Relaxed structures: amorphous SiO2/HfO2 with an oxide layer of 75% Dy and 25% V

Each slab has the added oxide between SiO2 below and HfO2 above. Learned potentials melted, quenched and relaxed it. DFT then relaxed only its middle, for up to 12 steps.

A slab (Dy6Hf24O110Si24V2), relaxed in r2SCAN:
166
Lattice="10.5 0 0 0 10.5 0 0 0 30" pbc="T T F"
O 3.967 4.629 5.452
O 3.258 1.998 5.688
O 1.226 3.705 5.744
O 4.621 7.228 5.785
Si 2.859 3.557 6.047
O 6.643 5.344 6.115
Si 5.016 5.669 6.199
O 6.356 9.007 6.45
O 9.648 1.973 6.516
O 9.304 4.615 6.495
O 3.869 9.921 6.504
O 8.404 7.239 6.553
Si 10.417 3.417 6.726
Si 4.815 8.59 6.719
O 8.76 9.915 6.677
Si 3.644 0.997 6.934
Si 8.084 5.656 6.88
Si 7.81 8.662 7.082
Si 8.967 0.831 7.464
O 5.014 1.647 7.523
O 2.965 3.715 7.659
O 4.716 5.544 7.777
O 7.546 1.38 8.023
O 2.458 1.23 8.076
O 0.539 3.223 8.245
O 4.599 8.04 8.248
O 2.336 6.853 8.432
O 8.011 5.58 8.508
Si 2.073 2.758 8.611
Si 6.07 1.26 8.67
Si 3.93 6.607 8.675
O 7.625 8.585 8.715
O 9.85 0.458 8.759
O 5.637 10.237 9.038
O 10.43 6.488 9.232
O 0.984 8.976 9.324
Si 1.223 7.391 9.453
Si 9.085 5.776 9.725
O 6.066 2.271 9.893
Si 6.461 9.131 9.864
Si 0.156 10.202 9.934
O 2.478 3.119 10.113
O 4.069 6.127 10.22
O 9.413 4.33 10.441
O 1.191 0.744 10.655
O 5.252 8.489 10.802
O 1.766 7.083 10.918
O 8.642 6.744 10.957
O 7.351 9.807 11.019
O 9.821 9.544 11.16
Si 6.024 2.639 11.471
Si 3.148 3.429 11.55
Si 3.054 6.325 11.491
O 4.73 3.622 11.586
O 7.327 3.567 11.818
Si 8.867 3.944 11.913
Si 1.966 0.669 12.082
O 2.609 4.871 12.085
Si 8.489 9.532 12.096
O 3.041 9.923 12.073
Si 4.421 8.822 12.192
O 5.876 1.404 12.411
O 2.756 2.07 12.424
Si 9.332 6.876 12.462
O 3.637 7.408 12.561
O 9.671 2.754 12.74
O 9.174 5.247 12.908
O 0.261 7.324 12.942
O 8.334 8.136 12.983
O 8.634 0.258 13.139
O 0.734 0.56 13.208
O 5.293 9.344 13.383
Si 9.788 1.301 13.566
Dy 4.686 0.819 14.123
Dy 1.504 8.621 14.324
O 7.228 4.96 14.517
O 4.534 5.631 14.727
O 2.832 10.245 14.817
O 5.341 2.906 14.919
Dy 9.219 4.071 15.048
O 9.515 1.74 15.093
V 5.734 4.514 15.151
O 10.191 8.135 15.529
O 0.823 4.711 15.596
O 2.273 2.157 15.772
O 2.331 7.158 15.767
Dy 7.9 7.865 15.904
O 4.954 0.474 16.261
O 9.055 5.896 16.292
Hf 0.462 6.642 16.514
O 5.553 7.95 16.48
O 7.678 9.914 16.53
V 1.888 3.615 16.552
Hf 4.106 6.524 16.587
Hf 2.907 0.372 16.762
O 8.114 3.363 16.828
O 5.823 4.982 16.895
Hf 8.379 1.322 17.009
O 3.31 4.493 17
O 1.484 9.591 17.233
Hf 5.822 9.719 17.565
O 0.947 3.308 17.85
Hf 7.867 5.151 17.939
O 7.591 7.194 18.012
O 6.67 1.336 18.242
O 3.905 9.521 18.162
O 3.368 1.741 18.292
O 9.626 1.267 18.352
Dy 4.991 3.223 18.36
O 3.324 6.83 18.443
O 0.459 7.223 18.372
Hf 2.146 8.591 18.834
O 9.393 4.874 19.171
O 6.615 5.239 19.426
O 6.595 9.424 19.509
Dy 10.318 2.875 19.782
O 4.072 4.184 19.886
Hf 6.779 7.176 19.998
O 2.093 10.047 20.09
Hf 3.114 1.148 20.234
Hf 10.444 6.326 20.207
Hf 6.934 0.84 20.256
O 1.341 4.926 20.255
Hf 3.2 5.812 20.303
O 5.164 1.731 20.509
O 1.641 7.463 20.64
O 8.392 2.114 20.675
O 1.636 2.246 20.735
O 4.911 7.238 20.699
O 8.639 7.333 20.713
O 3.307 0.887 22.357
O 6.804 0.889 22.355
O 10.302 0.886 22.352
O 3.307 6.137 22.355
O 6.8 6.138 22.357
O 10.305 6.136 22.353
O 3.308 3.414 22.548
O 6.801 3.415 22.55
O 10.306 3.412 22.548
O 3.307 8.664 22.549
O 6.803 8.665 22.547
O 10.305 8.664 22.548
Hf 1.557 2.298 22.836
Hf 5.054 2.297 22.84
Hf 8.554 2.298 22.837
Hf 1.555 7.549 22.834
Hf 5.055 7.547 22.838
Hf 8.554 7.549 22.837
Hf 3.307 4.883 23.939
Hf 6.804 4.883 23.941
Hf 10.306 4.884 23.936
Hf 3.307 10.133 23.94
Hf 6.806 10.134 23.939
Hf 10.306 10.136 23.937
O 1.551 0.929 24.309
O 5.059 0.928 24.315
O 8.557 0.928 24.312
O 1.552 6.178 24.306
O 5.055 6.176 24.313
O 8.557 6.175 24.307
O 1.558 3.736 24.363
O 5.053 3.733 24.37
O 8.554 3.734 24.363
O 1.558 8.988 24.361
O 5.056 8.985 24.366
O 8.554 8.986 24.363

A slab (Dy6Hf24O110Si24V2), relaxed in r2SCAN:
166
Lattice="10.5 0 0 0 10.5 0 0 0 30" pbc="T T F"
O 2.502 4.258 5.365
O 5.231 5.897 5.587
O 10.445 3.09 5.783
Si 3.899 4.96 6.014
O 7.493 2.953 6.209
O 7.966 6.501 6.244
O 4.702 3.563 6.342
Si 1.437 3.488 6.378
Si 9.06 3.06 6.724
Si 6.396 6.218 6.731
O 0.376 6.528 6.757
O 2.119 2.193 7.042
O 3.147 6.063 6.987
Si 6.14 3.351 7.091
Si 9.309 6.097 7.127
O 9.16 4.525 7.368
O 5.918 7.503 7.587
O 1.319 4.409 7.738
O 6.425 4.864 7.668
Si 1.668 5.991 7.677
O 9.197 1.808 7.757
O 5.834 2.175 8.161
O 5.696 10.062 8.325
O 3.481 0.656 8.407
Si 2.323 1.757 8.595
O 9.209 6.753 8.575
Si 6.169 8.598 8.746
Si 5.029 0.92 8.825
O 7.749 8.847 8.938
O 0.892 1.212 9.116
Si 9.854 1.72 9.24
O 1.892 6.64 9.157
O 2.874 2.867 9.62
Si 8.469 7.629 9.73
O 9.267 0.348 9.89
O 9.589 2.994 10.204
O 5.426 8.317 10.164
O 4.503 6.042 10.274
O 5.045 0.924 10.423
Si 2.884 6.215 10.424
O 1.2 9.242 10.421
O 7.326 6.693 10.452
Si 10.21 9.857 10.743
O 9.375 8.43 10.841
O 2.344 4.854 11.128
Si 5.767 6.824 11.064
Si 2.911 3.34 11.157
O 2.718 7.39 11.502
O 7.372 3.243 11.639
O 4.47 3.338 11.647
Si 8.997 3.41 11.662
Si 1.913 8.738 11.79
Dy 5.121 9.939 11.898
O 0.21 0.332 11.973
O 1.909 2.445 12.094
O 9.448 4.912 12.102
Si 5.93 3.776 12.186
O 6.032 5.394 12.246
O 6.981 0.413 12.411
O 5.666 7.744 12.444
O 2.906 9.738 12.561
Si 0.667 1.634 12.798
O 9.773 2.532 12.831
O 0.801 8.364 12.961
O 8.964 7.032 13.519
Si 9.49 5.443 13.649
O 9.071 9.65 13.559
Si 7.7 10.484 13.736
O 5.849 3.171 13.752
Si 9.93 8.343 13.864
Dy 6.58 6.757 14.098
O 1.092 1.217 14.319
O 8.187 4.687 14.386
O 6.718 9.324 14.385
O 0.301 5.445 14.531
O 7.953 1.216 14.783
Dy 2.162 9.594 14.806
O 4.25 10.155 14.871
O 4.687 5.232 15.135
V 4.924 3.543 15.192
O 0.082 8.408 15.326
O 3.492 2.776 15.496
Hf 8.05 2.986 15.506
Si 5.498 9.385 15.469
O 5.231 7.764 15.581
O 7.921 7.492 15.878
O 2.618 7.721 16.024
Dy 1.444 2.18 16.293
O 6.178 3.247 16.381
Dy 0.721 6.594 16.407
O 9.752 3.012 16.484
Hf 4.012 6.534 16.712
O 6.087 9.962 16.841
O 2.002 0.152 16.934
O 2.35 5.139 16.967
O 9.236 5.568 17
O 6.333 5.816 17.112
V 7.812 6.622 17.238
Hf 9.57 4.053 18.418
O 1.123 8.09 18.403
O 4.205 8.092 18.361
O 7.886 2.848 18.472
O 0.941 2.899 18.47
O 7.509 7.916 18.476
O 4.009 3.002 18.629
O 4.205 5.573 18.57
Hf 2.551 9.55 18.552
Hf 5.97 9.415 18.707
Dy 6.031 4.199 18.81
Hf 2.465 4.444 18.93
O 4.36 0.084 19.042
O 0.505 5.436 19.02
O 8.137 5.378 19.193
O 6.908 0.208 19.736
O 2.157 0.531 19.886
O 9.622 0.664 19.97
Hf 4.077 1.743 20.126
Hf 0.864 7.123 20.128
Hf 7.949 1.737 20.169
Hf 0.669 1.786 20.221
Hf 4.255 6.914 20.187
Hf 7.617 6.936 20.281
O 5.913 5.746 20.44
O 2.539 5.811 20.433
O 5.944 2.754 20.574
O 9.582 3.228 20.569
O 9.494 7.793 20.636
O 5.932 8.288 20.598
O 2.56 8.363 20.596
O 2.473 3.043 20.678
O 0.746 1.86 22.303
O 4.244 1.86 22.304
O 7.746 1.863 22.303
O 0.747 7.111 22.305
O 4.245 7.111 22.306
O 7.749 7.112 22.305
O 0.752 4.388 22.5
O 4.25 4.387 22.5
O 7.751 4.389 22.497
O 0.75 9.636 22.499
O 4.249 9.636 22.5
O 7.75 9.637 22.497
Hf 2.5 3.272 22.789
Hf 6.001 3.273 22.787
Hf 9.501 3.274 22.787
Hf 2.499 8.523 22.791
Hf 6 8.524 22.789
Hf 9.499 8.524 22.79
Hf 0.75 0.609 23.887
Hf 4.251 0.609 23.888
Hf 7.751 0.61 23.886
Hf 0.752 5.859 23.89
Hf 4.252 5.857 23.89
Hf 7.752 5.858 23.889
O 2.497 1.902 24.262
O 5.997 1.903 24.258
O 9.497 1.903 24.259
O 2.503 4.71 24.315
O 6.003 4.712 24.313
O 9.501 4.712 24.313
O 2.497 7.152 24.265
O 5.998 7.153 24.261
O 9.5 7.153 24.263
O 2.501 9.961 24.314
O 6.002 9.962 24.312
O 9.5 9.962 24.313

A slab (Dy6Hf24O110Si24V2), relaxed in r2SCAN:
166
Lattice="10.5 0 0 0 10.5 0 0 0 29" pbc="T T F"
O 4.016 4.548 5.189
O 1.372 5.433 5.308
O 9.2 5.596 5.261
O 5.059 8.904 5.27
O 6.581 5.103 5.395
O 3.246 7.139 5.369
O 7.426 7.683 5.434
O 7.062 10.428 5.507
O 5.934 2.507 5.553
O 2.529 9.743 5.647
O 8.515 2.015 5.656
O 0.161 3.307 5.829
Si 2.9 5.617 5.776
Si 7.759 6.128 5.843
Si 5.436 4.038 5.86
Si 3.629 8.592 5.94
Si 6.535 8.962 5.936
O 0.315 0.647 5.959
Si 0.003 4.905 5.982
Si 7.073 1.446 6.087
Si 9.963 1.967 6.359
Si 1.467 10.311 6.732
O 2.956 5.472 7.402
O 5.168 4.098 7.476
O 7.894 6.068 7.454
O 0.84 8.974 7.45
O 10.377 5.223 7.581
O 3.792 8.636 7.576
O 6.391 8.9 7.575
O 7.075 1.338 7.705
O 2.117 0.875 7.806
O 5.305 6.587 7.935
O 9.82 1.981 7.979
Si 4.356 5.309 8.2
O 4.625 1.343 8.284
Si 5.158 8.145 8.318
Si 9.157 5.873 8.434
Si 6.09 1.517 8.938
Si 3.153 1.256 8.959
O 9.817 7.314 9.009
Si 0.313 8.668 8.971
O 9.961 10.062 9.28
Si 10.023 1.198 9.403
O 2.844 2.77 9.432
O 8.643 4.697 9.46
O 6.475 2.938 9.691
O 4.03 5.034 9.776
O 4.566 8.369 9.84
O 6.311 0.229 9.91
O 1.679 8.503 9.888
O 3.217 0.155 10.113
O 8.779 1.972 10.214
Si 7.955 3.412 10.22
O 0.665 1.583 10.452
Si 3.232 3.846 10.543
Si 3.147 9.06 10.48
Si 6.892 10.353 11.341
O 8.2 9.376 11.434
O 1.959 4.272 11.548
O 4.025 3.159 11.832
O 8.129 3.807 11.775
O 6.943 1.277 12.108
Dy 10.332 2.591 12.137
O 3.229 8.999 12.074
O 7.232 6.852 12.222
O 6.041 9.313 12.331
Si 7.487 8.372 12.589
Si 2.728 3.451 12.857
O 1.674 2.32 13.24
Dy 7.198 5.047 13.316
Si 7.368 1.633 13.618
Dy 4.264 9.857 13.716
O 8.963 1.817 13.78
O 8.096 8.606 14.037
O 3.251 4.299 14.11
O 9.133 4.819 14.239
O 6.672 2.967 14.296
O 6.511 0.535 14.522
O 0.653 6.793 15.033
O 5.416 8.268 14.97
O 3.929 1.318 15.209
O 2.853 9.364 15.263
V 10.279 5.411 15.376
O 6.585 5.888 15.362
O 0.757 4.014 15.472
Dy 7.318 9.398 15.852
Hf 5.716 1.982 15.963
O 3.963 6.255 16.003
V 5.524 6.944 16.047
O 0.45 0.812 16.08
Dy 9.179 2.808 16.051
Hf 2.941 4.156 16.084
O 8.515 0.716 16.33
Hf 2.428 0.522 16.381
Dy 2.154 7.609 16.387
O 4.696 3.534 16.866
O 9.398 5.387 16.87
O 9.415 8.86 16.917
Si 9.833 10.468 16.888
O 7.154 3.091 17.067
O 5.996 0.403 17.198
O 2.276 2.581 17.196
O 2.047 5.404 17.33
O 6.28 8.013 17.379
O 1.604 9.385 17.484
O 9.763 3.131 18.15
O 3.321 0.544 18.248
O 9.852 0.137 18.505
O 5.8 5.756 18.461
Hf 6.102 3.791 18.611
O 3.119 7.525 18.629
Hf 9.563 5.131 18.921
O 0.359 6.819 18.872
Hf 9.651 8.476 18.98
Hf 2.876 2.4 19.099
Hf 6.153 0.434 19.209
Hf 2.309 5.79 19.242
O 8.311 6.873 19.155
Hf 2.673 9.384 19.188
O 5.021 2.122 19.328
Hf 6.404 7.414 19.301
O 7.693 1.558 19.533
O 3.773 4.291 19.526
Hf 9.697 1.804 19.607
O 7.863 4.257 19.735
O 7.669 9.242 19.681
O 1.189 1.72 19.792
O 0.853 4.433 19.797
O 4.74 9.309 19.777
O 0.832 9.181 19.921
O 2.634 0.334 21.408
O 6.137 0.333 21.405
O 9.634 0.334 21.41
O 2.635 5.582 21.396
O 6.137 5.583 21.395
O 9.636 5.582 21.395
O 2.636 3.053 21.595
O 6.133 3.055 21.596
O 9.634 3.055 21.596
O 2.635 8.308 21.6
O 6.134 8.307 21.599
O 9.635 8.307 21.6
Hf 0.885 4.168 21.877
Hf 4.385 4.168 21.879
Hf 7.883 4.169 21.878
Hf 0.885 9.422 21.892
Hf 4.386 9.42 21.89
Hf 7.885 9.421 21.891
Hf 2.635 1.585 22.99
Hf 6.134 1.583 22.989
Hf 9.633 1.587 22.991
Hf 2.635 6.83 22.982
Hf 6.134 6.83 22.982
Hf 9.634 6.829 22.982
O 0.886 0.288 23.367
O 4.389 0.286 23.364
O 7.883 0.288 23.366
O 0.885 2.73 23.407
O 4.383 2.728 23.41
O 7.882 2.73 23.408
O 0.884 5.534 23.352
O 4.386 5.534 23.352
O 7.887 5.535 23.352
O 0.885 7.974 23.411
O 4.383 7.974 23.412
O 7.882 7.975 23.411

A slab (Dy6Hf24O110Si24V2), relaxed in r2SCAN:
166
Lattice="10.5 0 0 0 10.5 0 0 0 29" pbc="T T F"
O 6.726 3.791 5.029
O 4.233 2.712 5.098
O 1.91 1.123 5.488
O 9.252 4.657 5.525
Si 5.255 3.833 5.714
O 4.84 5.424 5.692
O 0.233 6.815 5.842
O 0.331 9.541 5.864
Si 3.357 1.663 6.015
Si 7.985 3.82 6.057
O 4.16 0.255 6.242
O 8.543 8.26 6.317
O 8.288 2.269 6.375
Si 10.364 5.351 6.48
Si 10.164 8.204 6.477
Si 1.011 0.326 6.59
O 1.026 4.237 6.623
O 6.202 9.382 6.716
O 4.175 7.852 6.849
Si 4.406 6.244 7.058
Si 4.647 9.438 7.096
O 10.489 1.35 7.295
O 2.946 2.609 7.296
O 5.408 3.419 7.31
O 7.623 4.59 7.447
O 3.037 5.492 7.449
Si 7.622 9.087 7.37
Si 8.918 1.454 7.613
Si 2.288 4.052 7.624
O 8.337 10.475 7.707
O 1.908 10.267 7.814
O 9.9 5.67 8.012
O 10.433 8.205 8.091
Si 6.268 4.406 8.3
O 5.475 5.844 8.267
O 4.267 9.809 8.637
O 7.386 8.302 8.755
O 8.599 2.178 9.011
Si 10.288 6.881 9.018
Si 2.823 10.369 9.143
O 1.803 3.753 9.16
O 2.965 1.361 9.742
O 6.473 3.606 9.683
O 1.233 6.871 9.84
Si 7.448 2.359 10.144
Si 1.867 2.51 10.22
O 9.127 7.01 10.156
Si 7.749 7.866 10.236
O 6.667 0.93 10.35
O 2.137 9.396 10.291
O 0.571 1.678 10.636
O 6.419 7.114 10.698
Si 2.144 7.813 10.825
O 3.686 7.343 10.999
O 8.019 9.23 11.124
O 8.057 2.842 11.535
Si 6.781 10.259 11.496
O 2.451 3.259 11.598
Si 5.188 7.594 11.706
O 5.439 9.29 11.675
Dy 0.587 0.16 12.159
O 1.292 8.028 12.211
O 2.634 0.816 12.788
O 6.946 0.449 12.922
O 5.571 6.649 12.935
V 2.985 2.454 13.046
Si 8.689 2.716 13.023
O 9.535 1.342 13.205
O 4.63 2.682 13.197
O 9.565 4.076 13.203
O 3.803 8.448 13.511
O 10.1 6.534 13.714
Si 0.534 7.83 13.69
O 10.209 9.22 13.728
Dy 5.705 4.681 13.798
O 7.469 2.95 14.113
Dy 5.06 10.335 14.053
Si 9.282 5.253 14.292
O 3.616 5.722 14.323
O 2.192 2.888 14.546
O 7.719 5.699 14.455
O 6.642 8.965 14.56
V 3.393 7.327 14.704
Dy 8.397 10.202 14.651
O 1.636 7.679 14.876
O 3.61 0.847 15.48
O 6.2 0.935 15.717
O 9.775 4.708 15.738
Dy 6.913 7.317 15.762
Si 2.445 1.91 15.872
O 5.667 4.195 15.928
O 4.539 7.744 15.946
Hf 7.143 2.561 16.095
O 1.134 1.073 16.244
O 8.805 1.271 16.163
O 8.745 8.345 16.366
O 3.107 2.788 17.139
Dy 4.568 0.666 17.506
Hf 10.139 0.987 17.63
Hf 10.014 4.523 17.681
O 3.434 6.054 17.732
O 0.706 6.236 17.666
O 5.962 6.284 17.699
O 3.194 9.409 17.684
O 5.934 9.357 17.716
O 5.787 2.558 17.832
Hf 4.681 4.452 17.755
O 0.499 2.792 17.91
O 8.293 3.298 17.88
O 0.322 9.579 17.87
Hf 9.852 7.779 17.967
Hf 4.409 7.861 18.074
O 8.699 5.938 18.238
O 8.303 0.774 18.872
O 3.073 0.931 19.24
Hf 1.905 9.635 19.243
Hf 7.117 2.464 19.311
Hf 2.008 2.614 19.273
Hf 1.997 6.072 19.274
Hf 7.109 6.326 19.33
O 8.319 8.125 19.284
Hf 7.088 9.701 19.292
O 3.22 4.226 19.358
O 6.1 4.431 19.591
O 3.063 7.826 19.603
O 0.573 0.907 19.703
O 0.559 4.509 19.722
O 0.563 7.828 19.746
O 5.874 0.854 19.774
O 5.783 7.873 19.782
O 1.755 2.647 21.395
O 7.005 2.65 21.395
O 1.753 6.137 21.397
O 7.004 6.14 21.397
O 1.751 9.638 21.393
O 7.001 9.643 21.391
O 4.477 2.64 21.595
O 9.726 2.641 21.589
O 4.475 6.138 21.596
O 9.725 6.14 21.593
O 4.473 9.636 21.589
O 9.724 9.641 21.583
Hf 0.339 0.891 21.875
Hf 5.586 0.888 21.877
Hf 0.342 4.391 21.879
Hf 5.592 4.39 21.883
Hf 0.338 7.89 21.876
Hf 5.587 7.888 21.879
Hf 3.003 2.637 22.983
Hf 8.253 2.639 22.979
Hf 3.001 6.135 22.984
Hf 8.253 6.14 22.982
Hf 3 9.634 22.98
Hf 8.252 9.64 22.975
O 1.705 0.891 23.349
O 6.956 0.893 23.348
O 4.145 0.882 23.402
O 9.397 0.888 23.4
O 1.708 4.39 23.357
O 4.151 4.386 23.409
O 6.959 4.393 23.358
O 9.4 4.388 23.403
O 1.704 7.887 23.352
O 4.146 7.887 23.407
O 6.957 7.894 23.35
O 9.397 7.893 23.401

A slab (Dy6Hf24O110Si24V2), relaxed in r2SCAN:
166
Lattice="10.5 0 0 0 10.5 0 0 0 30" pbc="T T F"
O 2.177 1.953 5.242
O 4.917 3.121 5.504
O 10.025 1.533 5.66
O 7.594 2.522 5.756
O 1.139 9.95 5.762
O 7.888 10.375 5.889
Si 1.027 1.058 6.02
Si 3.613 2.255 6.015
O 4.228 0.771 6.189
Si 8.544 1.323 6.304
Si 6.32 3.353 6.341
O 6.665 4.953 6.348
O 7.317 7.693 6.286
O 0.892 7.412 6.5
O 9.104 5.886 6.621
O 3.289 8.769 6.64
O 0.946 4.78 6.843
Si 1.653 8.799 6.809
Si 7.544 6.204 6.928
Si 7.343 9.203 6.889
Si 0.102 6.146 7.15
Si 4.272 9.977 7.158
O 3.107 3.1 7.315
O 5.803 9.532 7.281
O 1.308 1.248 7.625
O 6.145 2.661 7.819
Si 2.081 4.221 7.85
O 8.712 1.345 7.949
O 3.034 5.487 8.206
O 8.376 9.32 8.169
O 1.35 9.315 8.35
O 3.615 0.023 8.543
O 7.179 6.339 8.507
Si 2.012 0.276 8.737
O 10.498 6.438 8.73
O 8.689 3.802 8.996
Si 8.544 0.18 9.073
Si 7.288 2.776 9.143
O 0.993 3.96 9.134
Si 10.065 4.776 9.41
Si 3.655 5.633 9.681
O 7.431 1.206 9.814
Si 6.535 7.035 9.845
O 5.038 6.366 9.875
O 6.33 8.608 10.022
O 1.884 0.795 10.237
O 6.379 3.566 10.245
O 3.749 4.089 10.227
O 9.638 10.282 10.162
O 2.494 6.287 10.618
O 4.701 1.592 10.763
Si 4.942 3.133 10.894
O 9.823 5.102 10.973
O 7.488 6.484 11.027
Dy 5.016 9.978 11.096
O 0.735 8.38 11.178
O 3.366 8.656 11.387
Si 2.152 7.651 11.549
Si 10.251 9.623 11.522
Si 1.788 1.174 11.842
Si 8.553 5.624 11.878
O 1.654 2.724 12.094
O 0.515 0.292 12.327
O 4.747 3.736 12.429
Dy 2.542 4.588 12.443
O 9.048 9.133 12.495
O 7.77 4.438 12.608
O 3.062 0.609 12.724
O 1.942 6.788 12.912
O 9.199 6.567 13.02
O 5.341 9.995 13.368
Hf 6.16 4.468 13.745
Si 9.075 8.032 13.692
Si 3.841 10.331 13.911
O 5.351 6.085 14.232
O 2.965 9.064 14.527
O 2.378 4.566 14.581
O 10.325 8.13 14.74
O 7.802 8.224 14.692
O 5.541 2.854 15.039
Dy 1.591 6.706 15.032
O 4.031 0.61 15.333
O 7.28 4.504 15.539
Dy 6.681 10.044 15.492
O 7.767 1.622 15.725
Dy 3.35 2.97 15.733
Si 6.892 2.985 15.976
O 1.381 1.778 16.09
O 10.315 6.009 16.257
O 5.046 8.681 16.334
V 3.431 9.27 16.328
Dy 5.724 6.42 16.368
Hf 9.138 7.909 16.586
O 8.696 9.848 16.607
O 2.506 7.919 16.703
O 4.253 4.688 16.771
O 7.49 7.238 17.266
O 6.911 2.918 17.593
O 3.089 10.411 17.634
V 1.089 2.002 17.682
O 10.305 3.17 17.728
O 6.571 0.175 17.837
Hf 8.422 1.036 17.751
O 2.573 2.977 17.984
Hf 10.275 5.217 18.018
O 0.009 0.571 18.055
O 4.831 6.465 18.488
O 9.944 7.344 18.481
Hf 3.591 4.778 18.619
O 1.653 5.685 18.613
O 8.423 5.135 18.833
Hf 7.004 3.775 19.395
O 8.569 10.107 19.383
Hf 3.271 0.053 19.623
O 5.025 3.848 19.565
O 8.22 2.125 19.699
O 1.855 8.978 19.794
Hf 6.513 10.155 19.768
O 1.545 1.234 19.871
O 4.662 9.058 19.886
Hf 0.011 10.057 19.906
O 4.986 1.151 19.958
Hf 8.584 6.946 20.111
Hf 1.321 7.04 20.218
Hf 5.178 7.144 20.271
O 6.975 8.185 20.252
O 10.296 5.632 20.51
O 6.762 5.659 20.554
O 3.251 6.013 20.56
O 10.114 8.234 20.782
O 3.196 3.15 21.425
O 6.754 3.139 21.456
O 10.261 3.094 21.486
O 6.858 0.546 21.642
O 10.181 0.57 21.632
O 3.213 0.596 21.702
Hf 4.925 2.131 21.802
Hf 1.496 2.131 21.869
Hf 8.524 2.124 21.862
O 1.481 6.57 22.283
O 4.983 6.569 22.278
O 8.495 6.566 22.282
Hf 3.253 5.036 22.48
Hf 6.757 5.033 22.48
Hf 10.253 5.032 22.482
O 4.991 9.142 22.948
O 1.502 4.047 22.979
O 5.003 4.05 22.977
O 8.501 4.043 22.987
O 1.486 9.14 22.96
O 8.486 9.136 22.963
Hf 3.233 10.241 23.497
Hf 6.734 10.241 23.509
Hf 10.232 10.239 23.507
O 1.491 1.077 23.662
O 4.99 1.077 23.664
O 8.492 1.073 23.68
Hf 1.488 7.472 24.089
Hf 4.989 7.477 24.083
Hf 8.492 7.469 24.09
O 3.242 6.222 24.221
O 6.742 6.224 24.218
O 10.243 6.218 24.227
O 3.244 8.663 24.8
O 6.732 8.662 24.809
O 10.238 8.659 24.808
